Relaxed point defects in Ba4Ta2O9 (P321)

Each is one defect in a periodic cell, named by the atoms that it adds and removes. Nearby atoms may have rearranged, and its site needn't be the most stable one. Unless it was free, the lattice is the bulk crystal's, which may come from another functional.

One O vacancy (Ba24O53Ta12, charge +2), loosely relaxed in r2SCAN:
89
Lattice="10.2973 0 0 5.1487 8.9178 0 0 0 16.9613" pbc="T T T"
O 6.123 1.578 0.197
O 3.442 2.817 0.215
O 5.851 4.527 0.237
Ta 10.289 5.926 0.625
O 1.738 0.104 1.834
O 14.549 7.459 1.961
Ba 11.988 8.767 2.04
O 9.229 1.388 2.061
Ba 11.907 3.091 2.126
O 11.832 5.832 2.121
Ba 7.03 5.981 2.128
O 9.442 4.68 2.175
O 9.629 7.34 2.158
Ta 0.084 0.004 2.642
Ta 10.355 5.993 3.656
O 6.201 1.523 4.029
O 3.511 2.797 3.959
O 5.97 4.449 3.991
Ba 3.447 0.001 4.236
Ba 3.494 5.89 4.215
O 5.603 7.692 4.227
O 10.758 1.224 4.252
Ba 8.647 3.026 4.267
O 11.352 7.395 4.447
O 11.12 4.469 4.483
O 8.662 6.118 4.519
Ta 5.205 2.925 4.82
Ta 5.23 8.911 5.836
O 4.48 1.577 6.319
Ba 1.881 2.935 6.347
O 4.295 4.236 6.302
Ba 6.761 5.821 6.35
Ba 6.841 0.15 6.437
O 6.685 3.082 6.355
O 14.371 7.531 6.418
O 9.407 1.462 6.516
O 6.884 8.806 6.646
Ta 5.14 2.991 7.851
O 11.001 4.389 8.24
O 8.593 6.098 8.26
O 11.272 7.34 8.282
Ba 8.533 3.037 8.534
Ba 13.669 5.897 8.502
Ba 3.569 0.012 8.587
O 3.426 2.866 8.647
O 6.083 1.576 8.695
O 5.868 4.532 8.667
Ta 10.289 5.928 9.113
O 1.722 0.102 10.403
O 9.354 1.439 10.396
O 4.373 7.389 10.378
O 9.44 4.666 10.599
O 11.831 5.829 10.594
O 9.622 7.318 10.611
Ba 11.879 3.047 10.67
Ba 6.997 6.024 10.672
Ba 12.023 8.757 10.685
Ta 0.001 0 11.227
Ta 10.301 5.945 12.142
O 6.09 1.563 12.476
O 3.466 2.87 12.469
O 5.905 4.489 12.477
Ba 3.298 0 12.718
O 8.799 -0.001 12.719
O 11.043 1.299 12.724
Ba 8.653 2.865 12.726
Ba 3.502 6.051 12.715
O 5.895 7.618 12.714
O 11.057 4.429 12.96
O 8.615 6.045 12.97
O 11.241 7.353 12.962
Ta 5.152 2.971 13.297
Ta 5.15 8.916 14.212
Ba 6.875 0.159 14.755
O 4.474 1.599 14.828
Ba 1.848 2.892 14.765
O 6.684 3.087 14.844
O 4.291 4.25 14.84
Ba 6.731 5.868 14.768
O 14.503 7.476 15.042
O 6.87 8.815 15.036
O 9.523 1.528 15.06
Ta 5.14 2.988 16.325
O 11.232 7.341 16.743
O 11.018 4.384 16.772
O 8.577 6.049 16.788
Ba 8.522 3.02 16.934
Ba 13.682 5.879 16.903
Ba 8.718 8.906 16.855

One O vacancy (Ba24O53Ta12, charge +1, atomic moments summing to 0.5 μB), loosely relaxed in r2SCAN:
89
Lattice="10.2973 0 0 5.1487 8.9178 0 0 0 16.9613" pbc="T T T"
Ba 8.526 3.023 0.002
O 6.122 1.576 0.205
O 3.442 2.819 0.211
O 5.853 4.524 0.228
Ta 10.291 5.932 0.627
O 1.723 0.11 1.896
O 9.257 1.412 2.042
O 14.575 7.43 1.972
O 11.828 5.835 2.121
O 9.622 7.328 2.144
Ba 12.005 8.766 2.107
Ba 11.894 3.068 2.152
O 9.441 4.669 2.159
Ba 7.02 6 2.153
Ta 5.185 8.917 2.724
Ta 10.332 5.974 3.656
O 6.151 1.535 4.016
O 3.493 2.839 3.97
O 5.952 4.458 3.99
Ba 3.5 5.962 4.222
O 5.809 7.635 4.227
Ba 8.501 8.917 4.238
O 10.96 1.281 4.251
Ba 8.651 2.954 4.257
O 11.101 4.459 4.485
O 8.645 6.08 4.51
O 11.302 7.381 4.46
Ta 5.182 2.943 4.82
Ta 5.185 8.916 5.754
O 4.473 1.589 6.332
Ba 1.871 2.915 6.323
O 4.294 4.247 6.318
Ba 6.748 5.845 6.323
Ba 6.857 0.151 6.37
O 6.682 3.081 6.355
O 14.402 7.506 6.435
O 9.43 1.49 6.504
O 6.87 8.803 6.584
Ta 5.141 2.984 7.85
O 11.003 4.391 8.249
O 8.593 6.097 8.263
O 11.271 7.343 8.273
Ba 3.539 0.005 8.528
Ba 8.534 3.039 8.5
Ba 13.674 5.894 8.473
O 6.095 1.574 8.692
O 3.432 2.853 8.664
O 5.866 4.527 8.679
Ta 10.292 5.935 9.107
O 1.721 0.1 10.401
O 9.354 1.441 10.398
O 4.371 7.388 10.383
O 9.439 4.668 10.603
O 11.83 5.834 10.599
O 9.621 7.322 10.61
Ba 11.881 3.051 10.659
Ba 6.999 6.02 10.662
Ba 12.015 8.76 10.667
Ta 0 0 11.225
Ta 10.299 5.946 12.138
O 6.088 1.562 12.476
O 3.464 2.867 12.47
O 5.905 4.487 12.475
Ba 3.298 0 12.718
O 8.798 -0.001 12.719
O 11.044 1.3 12.724
Ba 8.651 2.864 12.725
Ba 3.5 6.052 12.715
O 5.896 7.617 12.715
O 11.057 4.431 12.961
O 8.613 6.047 12.969
O 11.239 7.354 12.962
Ta 5.15 2.971 13.3
Ta 5.149 8.916 14.214
Ba 6.867 0.156 14.772
O 4.473 1.595 14.828
Ba 1.85 2.895 14.776
O 6.682 3.082 14.839
O 4.29 4.248 14.835
Ba 6.733 5.864 14.779
O 14.503 7.473 15.04
O 6.868 8.817 15.039
O 9.52 1.529 15.054
Ta 5.142 2.981 16.33
O 11.244 7.344 16.747
O 11.015 4.388 16.76
O 8.583 6.062 16.772
Ba 13.682 5.877 16.937
Ba 8.687 8.913 16.914

One Ba vacancy (Ba23O54Ta12, charge -2), loosely relaxed in r2SCAN:
89
Lattice="10.2973 0 0 5.1487 8.9178 0 0 0 16.9613" pbc="T T T"
Ba 3.412 5.826 0.013
O 5.945 4.538 0.138
O 6.258 1.652 0.207
O 3.51 3.047 0.253
Ta 10.316 5.968 0.624
O 9.335 1.424 1.931
O 4.343 7.356 1.947
O 1.676 0.046 2.012
Ba 11.901 2.979 2.118
Ba 7.054 6.107 2.059
O 9.664 7.228 2.138
Ba 11.926 8.773 2.106
O 9.462 4.612 2.175
O 11.866 5.784 2.195
Ta 15.412 8.898 2.764
Ta 10.31 5.9 3.662
O 5.905 4.473 3.948
O 6.055 1.545 3.99
O 3.447 2.861 4.002
Ba 8.434 8.905 4.148
Ba 8.65 2.848 4.2
Ba 13.779 6.06 4.215
O 11.017 1.289 4.286
O 5.864 7.596 4.292
O 13.917 8.911 4.284
O 11.034 4.391 4.543
O 8.605 6.051 4.484
O 11.23 7.327 4.506
Ta 5.146 2.979 4.802
Ta 15.435 8.908 5.759
Ba 6.856 0.145 6.288
Ba 1.847 2.869 6.309
O 6.677 3.078 6.333
O 4.291 4.246 6.34
Ba 6.73 5.864 6.272
O 4.47 1.593 6.353
O 9.51 1.528 6.601
O 14.483 7.475 6.602
O 6.865 8.814 6.584
Ta 5.146 2.97 7.839
O 11.024 4.402 8.285
O 8.604 6.089 8.263
O 11.276 7.342 8.278
Ba 3.522 0.002 8.483
Ba 8.531 3.058 8.477
Ba 13.678 5.861 8.483
O 6.125 1.578 8.687
O 3.453 2.828 8.698
O 5.874 4.515 8.679
Ta 10.296 5.949 9.124
O 1.719 0.108 10.382
O 9.337 1.444 10.36
O 4.361 7.393 10.357
O 9.439 4.672 10.624
O 11.824 5.841 10.63
O 9.618 7.326 10.609
Ba 11.877 3.053 10.689
Ba 6.996 6.048 10.654
Ba 12.004 8.774 10.676
Ta 10.286 0.009 11.202
Ta 10.296 5.939 12.161
O 5.882 4.527 12.417
O 6.075 1.588 12.458
O 3.454 2.867 12.481
O 8.768 0.008 12.677
O 11.012 1.323 12.673
Ba 8.632 2.857 12.747
O 5.867 7.629 12.674
Ba 3.285 0.015 12.813
Ba 13.798 6.069 12.763
O 11.054 4.444 13.015
O 8.597 6.057 12.962
O 11.207 7.372 12.974
Ta 5.159 3.018 13.302
Ta 10.262 0.019 14.198
O 4.514 1.69 14.827
O 6.718 3.135 14.767
O 4.314 4.306 14.788
Ba 6.754 5.941 14.844
Ba 6.778 0.146 14.857
Ba 1.908 2.809 14.903
O 9.492 1.561 15.016
O 14.48 7.492 15.03
O 6.821 8.868 14.952
Ta 5.164 2.951 16.339
O 8.66 5.87 16.713
O 11.093 4.38 16.823
O 11.41 7.267 16.757
Ba 8.561 3.089 16.948

One Ba vacancy (Ba23O54Ta12, charge -1, atomic moments summing to 0.9 μB), loosely relaxed in r2SCAN:
89
Lattice="10.2973 0 0 5.1487 8.9178 0 0 0 16.9613" pbc="T T T"
Ba 3.424 5.835 0.002
O 5.95 4.531 0.127
O 6.27 1.652 0.201
O 3.51 3.056 0.259
Ta 10.306 5.987 0.608
O 9.33 1.422 1.932
O 1.667 0.039 2.015
O 4.332 7.342 1.954
Ba 11.923 2.935 2.121
Ba 7.036 6.107 2.066
O 9.677 7.22 2.135
Ba 11.921 8.805 2.113
O 9.494 4.618 2.168
O 11.858 5.763 2.187
Ta 15.401 8.891 2.765
Ta 10.301 5.905 3.679
O 5.906 4.47 3.946
O 6.051 1.541 3.994
O 3.445 2.861 4.007
Ba 8.641 2.836 4.223
Ba 3.501 6.047 4.245
Ba 8.434 8.913 4.163
O 11.011 1.282 4.28
O 5.858 7.594 4.291
O 13.914 8.915 4.282
O 11.033 4.387 4.529
O 8.599 6.046 4.481
O 11.246 7.324 4.493
Ta 5.147 2.978 4.809
Ta 15.434 8.902 5.767
Ba 6.852 0.149 6.301
Ba 1.849 2.87 6.319
O 6.677 3.076 6.331
O 4.293 4.247 6.34
Ba 6.727 5.86 6.289
O 4.467 1.593 6.354
O 9.51 1.526 6.595
O 14.479 7.472 6.602
O 6.864 8.812 6.582
Ta 5.146 2.968 7.842
O 11.026 4.403 8.288
O 8.604 6.086 8.262
O 11.275 7.341 8.276
Ba 3.523 0.002 8.485
Ba 8.53 3.06 8.473
Ba 13.677 5.859 8.488
O 6.125 1.577 8.688
O 3.453 2.831 8.7
O 5.876 4.514 8.679
Ta 10.295 5.95 9.123
O 1.719 0.109 10.386
O 9.334 1.446 10.36
O 4.361 7.394 10.365
O 9.442 4.67 10.626
O 11.825 5.842 10.634
Ba 6.998 6.046 10.646
O 9.616 7.326 10.608
Ba 11.877 3.056 10.677
Ba 12 8.769 10.664
Ta 10.287 0.014 11.196
Ta 10.297 5.941 12.156
O 5.879 4.529 12.428
O 6.084 1.59 12.467
O 3.447 2.875 12.491
O 8.766 0.009 12.679
O 11.003 1.328 12.673
Ba 8.646 2.867 12.724
Ba 13.792 6.078 12.743
O 5.86 7.635 12.68
Ba 3.286 0.008 12.796
O 11.056 4.449 13.017
O 8.596 6.06 12.959
O 11.203 7.377 12.971
Ta 5.153 3.014 13.289
Ta 10.255 0.023 14.195
Ba 6.778 0.128 14.848
O 4.524 1.698 14.83
O 6.71 3.148 14.771
O 4.338 4.3 14.796
Ba 6.769 5.967 14.838
Ba 1.891 2.807 14.892
O 6.817 8.87 14.945
O 9.488 1.572 15.011
O 14.476 7.495 15.026
Ta 5.157 2.939 16.35
O 8.657 5.868 16.704
O 11.1 4.393 16.835
O 11.422 7.275 16.764
Ba 8.568 3.081 16.945

One Ta vacancy (Ba24O54Ta11, charge -5), loosely relaxed in r2SCAN:
89
Lattice="10.2973 0 0 5.1487 8.9178 0 0 0 16.9613" pbc="T T T"
O 6.43 1.877 0.197
O 3.562 2.406 0.198
O 5.454 4.623 0.2
O 9.491 1.51 1.97
O 14.544 7.466 1.967
O 6.862 8.861 1.967
Ba 11.912 3.027 2.064
Ba 6.969 6.007 2.065
Ba 12.019 8.803 2.064
O 9.256 4.608 2.39
O 11.978 5.707 2.392
O 9.667 7.517 2.389
Ta 0.003 0 2.769
Ta 10.3 5.946 3.487
O 6 1.519 4.028
O 3.466 2.96 4.027
O 5.982 4.434 4.024
Ba 8.692 2.916 4.222
Ba 13.726 6.07 4.224
Ba 8.482 8.852 4.219
O 8.805 0.087 4.32
O 0.824 1.25 4.321
O 5.822 7.581 4.319
O 10.899 4.4 4.601
O 8.657 6.2 4.596
O 11.338 7.238 4.6
Ta 5.15 2.972 4.843
Ta 5.15 8.917 5.774
Ba 6.854 0.102 6.229
Ba 1.812 2.933 6.228
Ba 6.786 5.881 6.226
O 4.469 1.598 6.399
O 6.682 3.07 6.4
O 4.301 4.25 6.399
O 9.617 1.57 6.649
O 14.427 7.539 6.647
O 6.853 8.722 6.648
Ta 5.149 2.972 7.872
O 11.05 4.416 8.303
O 8.6 6.057 8.301
O 11.248 7.36 8.303
Ba 8.535 3.062 8.445
Ba 13.677 5.859 8.443
Ba 8.684 8.914 8.445
O 6.135 1.583 8.73
O 3.453 2.811 8.729
O 5.859 4.518 8.733
Ta 10.299 5.945 9.14
O 1.727 0.089 10.316
O 9.358 1.447 10.316
O 4.366 7.38 10.313
O 9.458 4.657 10.633
O 11.832 5.86 10.631
O 9.604 7.315 10.632
Ba 11.894 3.042 10.666
Ba 6.988 6.013 10.667
Ba 12.015 8.776 10.667
Ta 5.151 8.916 11.143
Ta 10.299 5.945 12.175
O 6.253 1.711 12.341
O 3.508 2.647 12.342
O 5.688 4.558 12.341
O 11.026 1.305 12.609
O 5.917 7.634 12.608
O 13.954 8.893 12.609
Ba 8.668 2.883 12.769
Ba 13.763 6.058 12.772
Ba 8.464 8.89 12.769
O 11.158 4.477 12.976
O 8.6 5.937 12.979
O 11.145 7.421 12.975
Ta 5.151 2.972 13.247
Ta 5.151 8.916 14.139
O 4.603 1.541 14.71
O 6.667 3.212 14.708
O 4.186 4.162 14.711
Ba 6.997 0.328 14.862
O 9.548 1.539 14.938
Ba 1.938 2.695 14.864
Ba 6.517 5.89 14.863
O 14.488 7.493 14.938
O 6.861 8.796 14.937
Ta 5.148 2.969 16.342
O 11.302 3.976 16.697
O 8.091 6.062 16.699
O 11.508 7.796 16.7
Ba 13.061 5.867 16.948
Ba 8.993 8.371 16.95
Ba 8.852 3.599 16.95

One Ta vacancy (Ba24O54Ta11, charge -4, atomic moments summing to 0.8 μB), loosely relaxed in r2SCAN:
89
Lattice="10.2973 0 0 5.1487 8.9178 0 0 0 16.9613" pbc="T T T"
Ba 8.772 3.515 0.015
Ba 13.234 5.89 0.024
O 6.372 1.801 0.191
O 3.502 2.481 0.181
O 5.532 4.595 0.205
O 9.485 1.51 1.945
O 14.559 7.459 1.948
O 6.868 8.871 1.949
Ba 11.891 3.057 2.13
Ba 6.994 6.011 2.113
Ba 12.01 8.769 2.115
O 9.281 4.588 2.36
O 11.987 5.735 2.359
O 9.648 7.503 2.361
Ta 0.008 0.005 2.75
Ta 10.302 5.944 3.473
O 5.988 1.512 4.024
O 3.465 2.973 4.022
O 5.994 4.427 4.022
Ba 8.686 2.919 4.228
Ba 13.726 6.066 4.232
Ba 8.486 8.856 4.22
O 8.804 0.086 4.294
O 0.823 1.255 4.296
O 5.826 7.583 4.297
O 10.935 4.402 4.561
O 8.656 6.172 4.566
O 11.324 7.257 4.567
Ta 5.149 2.971 4.843
Ta 0.001 0 5.755
Ba 6.852 0.106 6.233
Ba 1.817 2.93 6.234
Ba 6.784 5.879 6.229
O 4.462 1.602 6.393
O 6.681 3.063 6.395
O 4.305 4.253 6.394
O 9.611 1.571 6.626
O 14.43 7.539 6.627
O 6.852 8.73 6.627
Ta 5.149 2.972 7.871
O 11.051 4.417 8.299
O 8.599 6.055 8.299
O 11.245 7.362 8.3
Ba 8.537 3.053 8.445
Ba 13.681 5.868 8.442
Ba 8.674 8.914 8.444
O 6.133 1.581 8.727
O 3.451 2.814 8.726
O 5.86 4.519 8.729
Ta 10.298 5.945 9.136
O 1.725 0.09 10.337
O 9.358 1.447 10.338
O 4.365 7.382 10.336
O 9.465 4.653 10.633
O 11.832 5.868 10.633
O 9.597 7.311 10.632
Ba 11.896 3.043 10.658
Ba 6.986 6.009 10.663
Ba 12.012 8.779 10.66
Ta 0.002 0 11.165
Ta 10.298 5.945 12.169
O 6.247 1.702 12.368
O 3.494 2.655 12.375
O 5.692 4.557 12.366
O 11.023 1.313 12.636
O 5.921 7.638 12.636
O 13.953 8.894 12.639
Ba 8.672 2.887 12.762
Ba 13.757 6.069 12.767
Ba 8.462 8.878 12.759
O 11.173 4.487 12.978
O 8.599 5.918 12.979
O 11.126 7.431 12.976
Ta 5.148 2.971 13.256
Ta 0.005 0.004 14.164
O 4.585 1.544 14.73
O 6.66 3.194 14.736
O 4.193 4.168 14.739
Ba 6.981 0.312 14.837
Ba 1.936 2.719 14.822
Ba 6.533 5.88 14.835
O 9.548 1.548 14.966
O 14.497 7.493 14.966
O 6.868 8.81 14.957
Ta 5.139 2.957 16.34
O 11.281 4.09 16.675
O 8.127 6.045 16.692
O 11.491 7.735 16.681
Ba 8.957 8.394 16.953

One interstitial O atom (Ba24O55Ta12, charge -2), loosely relaxed in r2SCAN:
91
Lattice="10.2973 0 0 5.1487 8.9178 0 0 0 16.9613" pbc="T T T"
Ba 3.468 0.014 0.017
Ba 8.57 2.797 0.105
Ba 13.715 6.203 0.101
O 6.022 1.638 0.228
O 3.379 2.822 0.171
O 5.793 4.581 0.224
Ta 10.23 5.927 0.64
O 14.002 8.883 0.762
O 1.573 0.075 1.843
O 11.795 5.96 2.089
O 9.663 1.92 2.174
Ba 11.94 3.103 2.239
O 9.472 4.761 2.186
O 4.618 6.945 2.158
O 9.537 7.396 2.208
Ba 11.774 8.868 2.198
Ba 7.003 6.022 2.261
Ta 15.155 8.909 2.307
Ta 10.322 6.017 3.685
O 3.557 2.821 4.022
O 14.031 8.911 3.973
O 6.249 1.66 4.109
O 5.94 4.524 4.125
Ba 3.204 0.025 4.212
Ba 8.747 2.931 4.316
Ba 3.52 6.088 4.282
O 0.883 1.4 4.429
O 6.053 7.615 4.401
O 11.22 4.562 4.497
O 11.221 7.46 4.502
O 8.688 6.001 4.619
Ta 5.203 2.994 4.914
Ta 0.099 0.03 5.61
Ba 6.952 0.193 6.33
Ba 1.888 2.917 6.343
O 4.518 1.618 6.421
O 4.294 4.264 6.43
Ba 6.74 5.919 6.361
O 9.415 1.513 6.512
O 6.692 3.138 6.487
O 14.413 7.553 6.474
O 6.815 8.87 6.719
Ta 5.17 3.01 7.938
O 11.039 4.438 8.295
O 8.613 6.106 8.332
O 11.265 7.387 8.304
Ba 8.593 3.045 8.439
Ba 13.703 5.966 8.41
Ba 3.556 0.022 8.476
O 3.452 2.807 8.744
O 6.163 1.627 8.79
O 5.818 4.579 8.793
Ta 10.321 5.971 9.153
O 1.762 0.128 10.383
O 9.396 1.482 10.374
O 4.404 7.417 10.354
O 11.857 5.882 10.635
Ba 11.905 3.084 10.662
O 9.472 4.701 10.659
Ba 7.029 6.04 10.685
O 9.645 7.352 10.67
Ba 12.04 8.782 10.68
Ta 0.036 0.028 11.185
Ta 10.328 5.986 12.184
O 3.502 2.879 12.439
O 6.14 1.583 12.489
O 5.945 4.497 12.496
Ba 3.315 0.039 12.736
O 8.832 0.031 12.666
O 0.787 1.327 12.685
Ba 8.659 2.881 12.726
Ba 3.539 6.066 12.71
O 5.94 7.649 12.67
O 11.11 4.47 12.982
O 8.649 6.066 13.031
O 11.273 7.388 13.015
Ta 5.171 2.974 13.317
Ta 0.025 0.024 14.168
O 4.467 1.606 14.795
Ba 1.849 2.948 14.824
O 4.278 4.266 14.801
Ba 6.74 5.868 14.847
Ba 6.891 0.184 14.896
O 6.666 3.095 14.855
O 14.539 7.469 14.92
O 9.543 1.572 14.962
O 6.88 8.839 15.009
Ta 5.086 3.06 16.343
O 10.9 4.398 16.721
O 11.107 7.391 16.734
O 8.511 6.151 16.817

One interstitial O atom (Ba24O55Ta12, charge -1, atomic moments summing to 0.9 μB), loosely relaxed in r2SCAN:
91
Lattice="10.2973 0 0 5.1487 8.9178 0 0 0 16.9613" pbc="T T T"
Ba 3.49 0.024 0.023
Ba 8.576 2.991 0.056
Ba 13.718 6.045 0.052
O 6.105 1.628 0.219
O 3.433 2.836 0.195
O 5.854 4.562 0.215
Ta 10.284 5.966 0.644
O 14.214 8.745 0.989
O 1.702 0.108 1.932
O 9.587 1.817 2.096
O 11.827 5.947 2.13
O 4.615 7.015 2.129
Ba 11.913 3.094 2.205
O 9.492 4.73 2.166
Ba 7.023 6.014 2.224
O 9.574 7.366 2.178
Ba 11.866 8.852 2.219
Ta 10.207 0.007 2.619
Ta 10.309 5.999 3.681
O 3.502 2.823 4.03
O 6.192 1.657 4.078
O 5.888 4.538 4.082
O 13.953 8.916 4.117
Ba 3.242 0.022 4.229
O 11.06 1.33 4.277
Ba 8.699 2.925 4.281
Ba 13.776 6.077 4.282
O 5.95 7.681 4.263
O 11.18 4.538 4.507
O 11.168 7.451 4.524
O 8.64 5.989 4.559
Ta 5.168 3.003 4.889
Ta 0.036 0.034 5.676
Ba 6.909 0.2 6.325
Ba 1.864 2.909 6.323
Ba 6.718 5.914 6.333
O 4.502 1.619 6.404
O 6.68 3.139 6.442
O 4.275 4.269 6.406
O 9.487 1.553 6.534
O 14.467 7.527 6.515
O 6.843 8.856 6.62
Ta 5.154 3.009 7.914
O 11.032 4.439 8.278
O 8.602 6.111 8.299
O 11.262 7.388 8.289
Ba 3.538 0.027 8.484
Ba 8.563 3.073 8.47
Ba 13.688 5.933 8.455
O 3.441 2.827 8.727
O 6.146 1.623 8.759
O 5.83 4.574 8.755
Ta 10.306 5.975 9.131
O 1.741 0.129 10.393
O 9.38 1.482 10.389
O 4.384 7.421 10.382
O 9.455 4.702 10.636
O 11.841 5.879 10.624
O 9.631 7.355 10.642
Ba 11.892 3.085 10.665
Ba 7.014 6.052 10.673
Ba 12.028 8.79 10.674
Ta 0.019 0.033 11.211
Ta 10.315 5.984 12.164
O 6.116 1.592 12.479
O 3.482 2.888 12.465
O 5.924 4.513 12.483
Ba 3.312 0.04 12.733
O 8.818 0.038 12.698
O 0.772 1.331 12.71
Ba 8.658 2.887 12.731
Ba 3.522 6.081 12.724
O 5.923 7.654 12.698
O 11.085 4.47 12.979
O 8.631 6.074 13.003
O 11.251 7.392 12.993
Ta 5.167 2.992 13.31
Ta 10.314 0.032 14.2
Ba 6.89 0.19 14.848
O 4.482 1.619 14.816
Ba 1.864 2.943 14.816
O 6.687 3.103 14.835
O 4.296 4.277 14.82
Ba 6.742 5.885 14.822
O 9.537 1.573 15.012
O 14.522 7.484 14.97
O 6.88 8.846 15.03
Ta 5.134 3.029 16.339
O 11.007 4.44 16.745
O 8.573 6.111 16.787
O 11.187 7.408 16.751

One interstitial Ba atom (Ba25O54Ta12, charge +2), loosely relaxed in r2SCAN:
91
Lattice="10.2973 0 0 5.1487 8.9178 0 0 0 16.9613" pbc="T T T"
O 6.076 1.6 0.097
O 3.496 2.853 0.091
O 5.869 4.457 0.093
Ta 10.299 5.943 0.627
O 1.731 0.1 1.933
O 9.343 1.443 1.93
O 4.372 7.366 1.931
Ba 5.142 2.972 2.09
O 9.43 4.67 2.144
O 11.831 5.829 2.142
O 9.63 7.329 2.14
Ba 11.736 3.057 2.183
Ba 7.079 6.136 2.183
Ba 12.074 8.637 2.183
Ta 5.148 8.915 2.754
Ta 10.297 5.944 3.676
O 6.035 1.591 4.085
O 3.507 2.889 4.091
O 5.896 4.433 4.084
O 11.04 1.302 4.247
O 5.904 7.622 4.247
O 13.946 8.91 4.246
Ba 8.657 2.846 4.317
Ba 13.797 6.073 4.319
Ba 8.437 8.915 4.315
O 11.036 4.418 4.498
O 8.605 6.071 4.496
O 11.251 7.349 4.496
Ta 5.151 2.973 5.148
Ta 0.002 -0.001 5.75
Ba 6.886 0.111 6.369
Ba 1.806 2.9 6.368
Ba 6.761 5.904 6.369
O 4.477 1.587 6.484
O 6.694 3.081 6.474
O 4.286 4.252 6.478
O 9.517 1.533 6.571
O 14.509 7.473 6.57
O 6.869 8.829 6.571
Ta 5.15 2.97 8.059
O 11.013 4.397 8.257
O 8.604 6.104 8.256
O 11.287 7.338 8.259
Ba 8.558 3.045 8.526
Ba 13.681 5.886 8.523
Ba 8.657 8.902 8.528
O 6.14 1.566 8.8
O 3.44 2.824 8.803
O 5.881 4.528 8.795
Ta 10.3 5.945 9.099
O 1.717 0.089 10.396
O 9.362 1.436 10.396
O 4.373 7.386 10.395
Ba 11.818 3.042 10.632
O 9.439 4.674 10.598
O 11.827 5.834 10.599
Ba 7.027 6.076 10.63
O 9.629 7.323 10.599
Ba 12.05 8.712 10.633
Ta 5.151 8.915 11.221
Ta 10.298 5.943 12.123
O 6.099 1.553 12.34
O 3.447 2.845 12.337
O 5.895 4.499 12.327
O 0.75 1.295 12.721
Ba 8.664 2.853 12.669
Ba 13.788 6.074 12.669
O 5.898 7.617 12.72
Ba 8.442 8.903 12.669
O 13.947 8.915 12.719
O 11.047 4.427 12.951
O 8.611 6.054 12.953
O 11.239 7.348 12.952
Ta 5.148 2.972 13.072
Ta 5.149 8.914 14.204
Ba 6.882 0.111 14.727
O 4.466 1.576 14.677
Ba 1.808 2.899 14.727
O 6.694 3.073 14.67
O 4.289 4.254 14.667
Ba 6.759 5.898 14.726
O 9.527 1.541 15.029
O 14.494 7.474 15.027
O 6.87 8.809 15.03
Ta 5.148 2.966 15.978
O 11.005 4.386 16.759
O 8.597 6.105 16.758
O 11.292 7.333 16.758
Ba 8.559 3.04 16.885
Ba 13.681 5.89 16.883
Ba 8.65 8.897 16.887

One interstitial Ba atom (Ba25O54Ta12, charge +1, atomic moments summing to 0.6 μB), loosely relaxed in r2SCAN:
91
Lattice="10.2973 0 0 5.1487 8.9178 0 0 0 16.9613" pbc="T T T"
O 6.109 1.573 0.074
O 3.458 2.839 0.073
O 5.88 4.498 0.073
Ta 10.298 5.944 0.629
O 1.727 0.094 1.928
O 9.353 1.449 1.93
O 4.368 7.38 1.923
Ba 5.149 2.97 2.086
O 9.431 4.673 2.145
O 11.826 5.829 2.144
O 9.63 7.327 2.143
Ba 11.763 3.056 2.184
Ba 7.064 6.118 2.185
Ba 12.066 8.657 2.186
Ta 0.001 0 2.751
Ta 10.297 5.944 3.677
O 6.051 1.556 4.106
O 3.472 2.892 4.106
O 5.921 4.462 4.103
O 11.043 1.3 4.249
O 5.902 7.622 4.247
O 13.948 8.912 4.247
Ba 3.294 0.001 4.298
Ba 8.651 2.848 4.299
Ba 3.503 6.066 4.298
O 11.023 4.414 4.502
O 8.609 6.085 4.502
O 11.262 7.338 4.5
Ta 5.151 2.971 5.095
Ta 5.15 8.916 5.748
Ba 6.884 0.124 6.359
Ba 1.818 2.895 6.357
Ba 6.749 5.894 6.358
O 4.472 1.578 6.473
O 6.699 3.08 6.469
O 4.282 4.257 6.469
O 9.519 1.531 6.573
O 14.509 7.473 6.573
O 6.867 8.826 6.574
Ta 5.149 2.97 8.017
O 11.013 4.397 8.259
O 8.603 6.101 8.258
O 11.283 7.337 8.261
Ba 8.551 3.046 8.515
Ba 13.682 5.879 8.512
Ba 8.662 8.906 8.517
O 6.136 1.567 8.788
O 3.441 2.822 8.788
O 5.876 4.525 8.785
Ta 10.299 5.944 9.101
O 1.716 0.087 10.394
O 9.363 1.438 10.393
O 4.371 7.387 10.392
Ba 11.829 3.043 10.634
O 9.438 4.673 10.601
O 11.827 5.833 10.601
Ba 7.022 6.066 10.634
O 9.629 7.322 10.601
Ba 12.044 8.719 10.635
Ta 5.15 8.915 11.22
Ta 10.298 5.942 12.126
O 3.451 2.843 12.349
O 5.89 4.498 12.342
O 6.1 1.558 12.351
O 8.799 0 12.715
O 0.752 1.294 12.717
Ba 8.658 2.853 12.679
Ba 13.791 6.068 12.681
O 5.896 7.616 12.715
Ba 8.444 8.908 12.68
O 11.049 4.428 12.954
O 8.612 6.051 12.956
O 11.237 7.348 12.955
Ta 5.148 2.97 13.113
Ta 5.149 8.914 14.204
Ba 6.876 0.125 14.737
O 4.466 1.572 14.681
Ba 1.823 2.898 14.736
O 6.7 3.077 14.677
O 4.282 4.259 14.677
Ba 6.749 5.886 14.736
O 9.527 1.538 15.029
O 14.495 7.475 15.026
O 6.868 8.809 15.029
Ta 5.149 2.968 16.035
O 10.999 4.388 16.756
O 8.6 6.111 16.756
O 11.293 7.33 16.756
Ba 8.553 3.043 16.9
Ba 13.681 5.883 16.901
Ba 8.657 8.903 16.902
